Relaxed structures from a DFT study of CH3CH(CH3)OH adsorbed on W(110)

They can include metastable forms and reference structures, such as a clean host or a free molecule. Learned potentials proposed many of the starting structures, and made any amorphous part.

A slab (C3H8OW64), relaxed in rev-vdW-DF2 with the first 32 atoms held:
76
Lattice="10.9878 0 0 -3.6626 10.3594 0 0 0 25" pbc="T T F"
W 0 0 6
W 2.747 0 6
W 5.494 0 6
W 8.241 0 6
W -0.916 2.59 6
W 1.831 2.59 6
W 4.578 2.59 6
W 7.325 2.59 6
W -1.831 5.18 6
W 0.916 5.18 6
W 3.663 5.18 6
W 6.41 5.18 6
W -2.747 7.769 6
W 0 7.769 6
W 2.747 7.769 6
W 5.494 7.769 6
W 0.916 1.295 8.243
W 3.663 1.295 8.243
W 6.41 1.295 8.243
W 9.156 1.295 8.243
W 0 3.885 8.243
W 2.747 3.885 8.243
W 5.494 3.885 8.243
W 8.241 3.885 8.243
W -0.916 6.475 8.243
W 1.831 6.475 8.243
W 4.578 6.475 8.243
W 7.325 6.475 8.243
W -1.831 9.064 8.243
W 0.916 9.064 8.243
W 3.663 9.064 8.243
W 6.41 9.064 8.243
W 0 -0.001 10.487
W 2.735 0.009 10.494
W 5.492 0 10.486
W -0.903 2.581 10.492
W 1.831 2.587 10.491
W 4.579 2.591 10.489
W 7.326 2.591 10.486
W -1.832 5.178 10.485
W 0.917 5.183 10.487
W 3.663 5.18 10.488
W 6.41 5.179 10.491
W -2.746 7.767 10.487
W 0.001 7.771 10.486
W 2.747 7.77 10.49
W 5.494 7.77 10.489
W 4.575 10.358 10.486
W 3.676 1.309 12.646
W 9.143 1.285 12.637
W 0.007 3.91 12.636
W 6.398 9.048 12.646
W -1.839 9.051 12.642
W 6.409 1.296 12.657
W 2.758 3.904 12.654
W 5.499 3.886 12.662
W 8.246 3.883 12.659
W -0.916 6.475 12.657
W 1.831 6.48 12.663
W 4.577 6.473 12.665
W 7.326 6.468 12.659
W 0.911 9.068 12.657
W 3.657 9.062 12.66
W 0.918 1.287 12.758
O 0.919 1.443 14.986
H 1.284 2.344 15.123
H 9.851 1.285 15.248
H 7.301 9.441 15.633
C -0.233 1.216 15.89
H -0.365 3.306 16.448
C 7.223 10.177 16.449
C -0.262 2.319 16.926
H 6.333 9.931 17.046
H -2.87 10.091 17.083
H 0.652 2.306 17.541
H 9.863 2.178 17.592

A slab (C3H8OW64), relaxed in rev-vdW-DF2 with the first 32 atoms held:
76
Lattice="10.9878 0 0 -3.6626 10.3594 0 0 0 25" pbc="T T F"
W 0 0 6
W 2.747 0 6
W 5.494 0 6
W 8.241 0 6
W -0.916 2.59 6
W 1.831 2.59 6
W 4.578 2.59 6
W 7.325 2.59 6
W -1.831 5.18 6
W 0.916 5.18 6
W 3.663 5.18 6
W 6.41 5.18 6
W -2.747 7.769 6
W 0 7.769 6
W 2.747 7.769 6
W 5.494 7.769 6
W 0.916 1.295 8.243
W 3.663 1.295 8.243
W 6.41 1.295 8.243
W 9.156 1.295 8.243
W 0 3.885 8.243
W 2.747 3.885 8.243
W 5.494 3.885 8.243
W 8.241 3.885 8.243
W -0.916 6.475 8.243
W 1.831 6.475 8.243
W 4.578 6.475 8.243
W 7.325 6.475 8.243
W -1.831 9.064 8.243
W 0.916 9.064 8.243
W 3.663 9.064 8.243
W 6.41 9.064 8.243
W 0.001 0 10.485
W 5.494 0 10.487
W 8.243 0.001 10.486
W -0.916 2.59 10.49
W 1.83 2.589 10.485
W 4.579 2.592 10.487
W 7.324 2.589 10.489
W -1.831 5.18 10.488
W 0.915 5.178 10.488
W 3.663 5.181 10.485
W 6.409 5.18 10.491
W 0.001 7.771 10.491
W 2.733 7.779 10.493
W 5.494 7.768 10.485
W 8.24 7.768 10.488
W -0.903 10.35 10.494
W 3.669 1.312 12.637
W 6.421 1.312 12.65
W 1.823 6.454 12.64
W -1.848 9.05 12.641
W 3.677 9.076 12.636
W 0.922 1.291 12.658
W 9.162 1.296 12.661
W -0.001 3.878 12.662
W 2.746 3.885 12.657
W 5.494 3.891 12.661
W 8.242 3.885 12.666
W -0.93 6.455 12.652
W 4.572 6.479 12.658
W 7.32 6.471 12.662
W 6.409 9.063 12.657
W 0.919 9.068 12.765
O 0.849 9.006 14.952
H 0.365 8.229 15.299
H 5.805 0.118 15.451
H 3.169 8.297 16.048
C 1.555 9.739 16.021
H 3.554 0.736 16.283
C 2.475 8.781 16.75
C 4.19 0.076 16.89
H 1.899 8.001 17.274
H -0.113 9.705 17.409
H 3.064 9.329 17.501
H 4.698 0.686 17.651

A slab (C3H8OW64), relaxed in rev-vdW-DF2 with the first 32 atoms held:
76
Lattice="10.9878 0 0 -3.6626 10.3594 0 0 0 25" pbc="T T F"
W 0 0 6
W 2.747 0 6
W 5.494 0 6
W 8.241 0 6
W -0.916 2.59 6
W 1.831 2.59 6
W 4.578 2.59 6
W 7.325 2.59 6
W -1.831 5.18 6
W 0.916 5.18 6
W 3.663 5.18 6
W 6.41 5.18 6
W -2.747 7.769 6
W 0 7.769 6
W 2.747 7.769 6
W 5.494 7.769 6
W 0.916 1.295 8.243
W 3.663 1.295 8.243
W 6.41 1.295 8.243
W 9.156 1.295 8.243
W 0 3.885 8.243
W 2.747 3.885 8.243
W 5.494 3.885 8.243
W 8.241 3.885 8.243
W -0.916 6.475 8.243
W 1.831 6.475 8.243
W 4.578 6.475 8.243
W 7.325 6.475 8.243
W -1.831 9.064 8.243
W 0.916 9.064 8.243
W 3.663 9.064 8.243
W 6.41 9.064 8.243
W 2.747 0.005 10.494
W 5.486 0.006 10.493
W 8.239 0.001 10.49
W 10.984 0 10.493
W -0.908 2.583 10.492
W 1.832 2.583 10.493
W 4.585 2.59 10.487
W 7.328 2.588 10.489
W 0.912 5.182 10.48
W 3.664 5.183 10.485
W 6.409 5.178 10.491
W 9.156 5.177 10.487
W 0.002 7.768 10.481
W 2.746 7.772 10.489
W 5.494 7.77 10.492
W 8.238 7.764 10.482
W 2.762 3.926 12.619
W -1.851 9.011 12.618
W 0.901 1.32 12.7
W 3.678 1.277 12.693
W 6.396 1.296 12.659
W 9.171 1.294 12.661
W 0.014 3.895 12.657
W 5.502 3.893 12.658
W 8.244 3.88 12.658
W -0.91 6.46 12.66
W 1.824 6.487 12.658
W 4.582 6.481 12.664
W 7.32 6.469 12.663
W 0.895 9.049 12.664
W 3.657 9.069 12.658
W 6.405 9.056 12.664
O 2.341 1.228 14.63
H 2.432 0.286 14.92
H 2.351 3.145 15.325
C 2.353 2.155 15.816
H 0.198 2.094 15.949
H 4.51 2.063 15.928
C 1.076 1.943 16.595
C 3.636 1.93 16.583
H 1.034 0.929 17.023
H 3.667 0.921 17.023
H 1.028 2.667 17.422
H 3.703 2.66 17.403

A slab (C3H8OW64), relaxed in rev-vdW-DF2 with the first 32 atoms held:
76
Lattice="10.9878 0 0 -3.6626 10.3594 0 0 0 25" pbc="T T F"
W 0 0 6
W 2.747 0 6
W 5.494 0 6
W 8.241 0 6
W -0.916 2.59 6
W 1.831 2.59 6
W 4.578 2.59 6
W 7.325 2.59 6
W -1.831 5.18 6
W 0.916 5.18 6
W 3.663 5.18 6
W 6.41 5.18 6
W -2.747 7.769 6
W 0 7.769 6
W 2.747 7.769 6
W 5.494 7.769 6
W 0.916 1.295 8.243
W 3.663 1.295 8.243
W 6.41 1.295 8.243
W 9.156 1.295 8.243
W 0 3.885 8.243
W 2.747 3.885 8.243
W 5.494 3.885 8.243
W 8.241 3.885 8.243
W -0.916 6.475 8.243
W 1.831 6.475 8.243
W 4.578 6.475 8.243
W 7.325 6.475 8.243
W -1.831 9.064 8.243
W 0.916 9.064 8.243
W 3.663 9.064 8.243
W 6.41 9.064 8.243
W 0 0 10.488
W 2.747 0 10.49
W 5.494 -0.001 10.485
W 8.242 0.002 10.488
W -0.916 2.59 10.491
W 1.832 2.591 10.489
W 4.578 2.587 10.486
W 7.326 2.591 10.485
W 0.913 5.179 10.486
W 3.663 5.18 10.487
W 6.396 5.189 10.494
W 9.155 5.179 10.485
W -2.746 7.771 10.488
W 0 7.771 10.485
W 2.76 7.761 10.493
W 5.492 7.768 10.491
W 5.487 3.868 12.637
W 1.817 6.463 12.636
W 7.342 6.489 12.64
W 3.67 9.086 12.64
W 0.915 1.294 12.666
W 3.663 1.289 12.661
W 6.41 1.296 12.657
W 9.158 1.302 12.662
W -0.006 3.883 12.661
W 2.735 3.868 12.65
W 8.235 3.889 12.658
W -0.916 6.476 12.657
W -1.826 9.067 12.662
W 0.922 9.06 12.658
W 6.424 9.085 12.652
W 4.575 6.471 12.765
O 4.62 6.556 14.95
H 5.146 7.302 15.301
H 3.471 4.974 15.461
C 4.043 5.727 16.027
H 5.814 4.488 16.115
H 2.334 7.04 16.225
C 5.172 5.069 16.794
C 3.111 6.585 16.857
H 5.791 5.82 17.311
H 3.663 7.389 17.372
H 4.76 4.387 17.552
H 2.619 5.968 17.623

A slab (C3H8OW64), relaxed in rev-vdW-DF2 with the first 32 atoms held:
76
Lattice="10.9878 0 0 -3.6626 10.3594 0 0 0 25" pbc="T T F"
W 0 0 6
W 2.747 0 6
W 5.494 0 6
W 8.241 0 6
W -0.916 2.59 6
W 1.831 2.59 6
W 4.578 2.59 6
W 7.325 2.59 6
W -1.831 5.18 6
W 0.916 5.18 6
W 3.663 5.18 6
W 6.41 5.18 6
W -2.747 7.769 6
W 0 7.769 6
W 2.747 7.769 6
W 5.494 7.769 6
W 0.916 1.295 8.243
W 3.663 1.295 8.243
W 6.41 1.295 8.243
W 9.156 1.295 8.243
W 0 3.885 8.243
W 2.747 3.885 8.243
W 5.494 3.885 8.243
W 8.241 3.885 8.243
W -0.916 6.475 8.243
W 1.831 6.475 8.243
W 4.578 6.475 8.243
W 7.325 6.475 8.243
W -1.831 9.064 8.243
W 0.916 9.064 8.243
W 3.663 9.064 8.243
W 6.41 9.064 8.243
W 0.001 -0.001 10.491
W 5.494 0.003 10.486
W 8.24 -0.001 10.489
W -0.916 2.589 10.488
W 1.831 2.588 10.489
W 4.578 2.591 10.486
W 7.324 2.589 10.49
W 0.918 5.181 10.491
W 3.65 5.188 10.494
W 6.408 5.178 10.486
W 9.154 5.177 10.487
W -2.746 7.77 10.485
W 0.013 7.761 10.492
W 2.748 7.769 10.487
W 5.496 7.77 10.487
W -0.916 10.358 10.486
W 2.739 3.866 12.646
W -0.937 6.459 12.636
W 4.588 6.486 12.642
W 0.921 9.08 12.638
W 3.674 9.08 12.647
W 0.916 1.289 12.662
W 3.661 1.294 12.657
W 6.41 1.3 12.66
W 9.158 1.297 12.665
W -0.015 3.868 12.654
W 5.489 3.888 12.657
W 8.236 3.883 12.663
W 7.325 6.474 12.657
W -1.827 9.059 12.66
W 6.416 9.066 12.659
W 1.839 6.474 12.758
O 1.696 6.406 14.985
H 0.964 5.765 15.116
H 1.158 8.392 15.279
H 3.615 8.08 15.619
C 1.538 7.558 15.905
C 2.908 7.896 16.445
H -0.464 6.969 16.492
C 0.509 7.199 16.956
H 3.3 7.074 17.062
H 2.852 8.809 17.055
H 0.84 6.336 17.553
H 0.363 8.05 17.635
